Relaxed structures from a DFT study of In on Al's site in Al (Fm-3m)

They can include metastable forms and reference structures, such as a clean host or a free molecule. Learned potentials proposed many of the starting structures, and made any amorphous part.

A periodic cell (Al215In), relaxed in r2SCAN:
216
Lattice="0 11.9864 11.9864 11.9864 0 11.9864 11.9864 11.9864 0" pbc="T T T"
In 0 0 0
Al 2.051 2.051 0
Al 4.012 4.012 0
Al 5.993 5.993 0
Al 7.975 7.975 0
Al 9.935 9.935 0
Al 4.009 2.006 2.006
Al 2.006 4.009 2.006
Al 5.997 3.998 2
Al 3.998 5.997 2
Al 7.989 5.989 2
Al 5.989 7.989 2
Al 9.98 7.978 2.006
Al 7.978 9.98 2.006
Al 2.051 0 2.051
Al 0 2.051 2.051
Al 11.986 9.935 2.051
Al 9.935 11.986 2.051
Al 4.012 0 4.012
Al 2.006 2.006 4.009
Al 5.997 2 3.998
Al 0 4.012 4.012
Al 4 4 4
Al 7.991 3.995 3.995
Al 2 5.997 3.998
Al 5.993 5.993 3.997
Al 9.987 5.989 3.998
Al 3.995 7.991 3.995
Al 7.987 7.987 4
Al 11.986 7.975 4.012
Al 5.989 9.987 3.998
Al 9.98 9.98 4.009
Al 7.975 11.986 4.012
Al 11.986 11.986 3.995
Al 5.993 0 5.993
Al 3.998 2 5.997
Al 7.989 2 5.989
Al 2 3.998 5.997
Al 5.993 3.997 5.993
Al 9.987 3.998 5.989
Al 0 5.993 5.993
Al 3.997 5.993 5.993
Al 7.989 5.993 5.993
Al 11.986 5.993 5.993
Al 2 7.989 5.989
Al 5.993 7.989 5.993
Al 9.987 7.989 5.997
Al 13.986 7.989 5.997
Al 3.998 9.987 5.989
Al 7.989 9.987 5.997
Al 11.986 9.989 5.995
Al 15.984 9.987 5.997
Al 5.993 11.986 5.993
Al 9.989 11.986 5.995
Al 13.984 11.986 5.995
Al 7.989 13.986 5.997
Al 11.986 13.984 5.995
Al 9.987 15.984 5.997
Al 7.975 0 7.975
Al 5.989 2 7.989
Al 9.98 2.006 7.978
Al 3.995 3.995 7.991
Al 7.987 4 7.987
Al 11.986 4.012 7.975
Al 2 5.989 7.989
Al 5.993 5.993 7.989
Al 9.987 5.997 7.989
Al 13.986 5.997 7.989
Al 0 7.975 7.975
Al 4 7.987 7.987
Al 7.991 7.991 7.991
Al 11.986 7.992 7.992
Al 15.981 7.991 7.991
Al 2.006 9.98 7.978
Al 5.997 9.987 7.989
Al 9.989 9.989 7.992
Al 13.984 9.989 7.992
Al 17.976 9.987 7.989
Al 4.012 11.986 7.975
Al 7.992 11.986 7.992
Al 11.986 11.986 7.991
Al 15.981 11.986 7.992
Al 5.997 13.986 7.989
Al 9.989 13.984 7.992
Al 13.984 13.984 7.992
Al 7.991 15.981 7.991
Al 11.986 15.981 7.992
Al 9.987 17.976 7.989
Al 9.935 0 9.935
Al 11.986 2.051 9.935
Al 0 9.935 9.935
Al 2.051 11.986 9.935
Al 7.978 2.006 9.98
Al 5.989 3.998 9.987
Al 9.98 4.009 9.98
Al 3.998 5.989 9.987
Al 7.989 5.997 9.987
Al 11.986 5.995 9.989
Al 15.984 5.997 9.987
Al 2.006 7.978 9.98
Al 5.997 7.989 9.987
Al 9.989 7.992 9.989
Al 13.984 7.992 9.989
Al 17.976 7.989 9.987
Al 4.009 9.98 9.98
Al 7.992 9.989 9.989
Al 11.986 9.99 9.99
Al 15.981 9.989 9.989
Al 5.995 11.986 9.989
Al 9.99 11.986 9.99
Al 13.983 11.986 9.99
Al 17.978 11.986 9.989
Al 7.992 13.984 9.989
Al 11.986 13.983 9.99
Al 15.981 13.984 9.989
Al 5.997 15.984 9.987
Al 9.989 15.981 9.989
Al 13.984 15.981 9.989
Al 7.989 17.976 9.987
Al 11.986 17.978 9.989
Al 9.935 2.051 11.986
Al 7.975 4.012 11.986
Al 11.986 3.995 11.986
Al 5.993 5.993 11.986
Al 9.989 5.995 11.986
Al 13.984 5.995 11.986
Al 4.012 7.975 11.986
Al 7.992 7.992 11.986
Al 11.986 7.991 11.986
Al 15.981 7.992 11.986
Al 2.051 9.935 11.986
Al 5.995 9.989 11.986
Al 9.99 9.99 11.986
Al 13.983 9.99 11.986
Al 17.978 9.989 11.986
Al 3.995 11.986 11.986
Al 7.991 11.986 11.986
Al 11.986 11.986 11.986
Al 15.981 11.986 11.986
Al 19.978 11.986 11.986
Al 5.995 13.984 11.986
Al 9.99 13.983 11.986
Al 13.983 13.983 11.986
Al 17.978 13.984 11.986
Al 7.992 15.981 11.986
Al 11.986 15.981 11.986
Al 15.981 15.981 11.986
Al 9.989 17.978 11.986
Al 13.984 17.978 11.986
Al 11.986 19.978 11.986
Al 7.989 5.997 13.986
Al 11.986 5.995 13.984
Al 5.997 7.989 13.986
Al 9.989 7.992 13.984
Al 13.984 7.992 13.984
Al 7.992 9.989 13.984
Al 11.986 9.99 13.983
Al 15.981 9.989 13.984
Al 5.995 11.986 13.984
Al 9.99 11.986 13.983
Al 13.983 11.986 13.983
Al 17.978 11.986 13.984
Al 7.992 13.984 13.984
Al 11.986 13.983 13.983
Al 15.981 13.984 13.984
Al 19.964 13.993 13.993
Al 9.989 15.981 13.984
Al 13.984 15.981 13.984
Al 17.976 15.984 13.986
Al 21.967 15.995 13.993
Al 11.986 17.978 13.984
Al 15.984 17.976 13.986
Al 13.993 19.964 13.993
Al 15.995 21.967 13.993
Al 9.987 5.997 15.984
Al 7.991 7.991 15.981
Al 11.986 7.992 15.981
Al 5.997 9.987 15.984
Al 9.989 9.989 15.981
Al 13.984 9.989 15.981
Al 7.992 11.986 15.981
Al 11.986 11.986 15.981
Al 15.981 11.986 15.981
Al 9.989 13.984 15.981
Al 13.984 13.984 15.981
Al 17.976 13.986 15.984
Al 21.967 13.993 15.995
Al 11.986 15.981 15.981
Al 15.981 15.981 15.981
Al 19.973 15.986 15.986
Al 13.986 17.976 15.984
Al 17.98 17.98 15.984
Al 15.986 19.973 15.986
Al 13.993 21.967 15.995
Al 9.987 7.989 17.976
Al 7.989 9.987 17.976
Al 11.986 9.989 17.978
Al 9.989 11.986 17.978
Al 13.984 11.986 17.978
Al 11.986 13.984 17.978
Al 15.984 13.986 17.976
Al 13.986 15.984 17.976
Al 17.98 15.984 17.98
Al 15.984 17.98 17.98
Al 19.976 17.98 17.98
Al 17.98 19.976 17.98
Al 11.986 11.986 19.978
Al 13.993 13.993 19.964
Al 15.986 15.986 19.973
Al 17.98 17.98 19.976
Al 19.973 19.973 19.973
Al 21.967 21.967 19.964
Al 15.995 13.993 21.967
Al 13.993 15.995 21.967
Al 21.967 19.964 21.967
Al 19.964 21.967 21.967
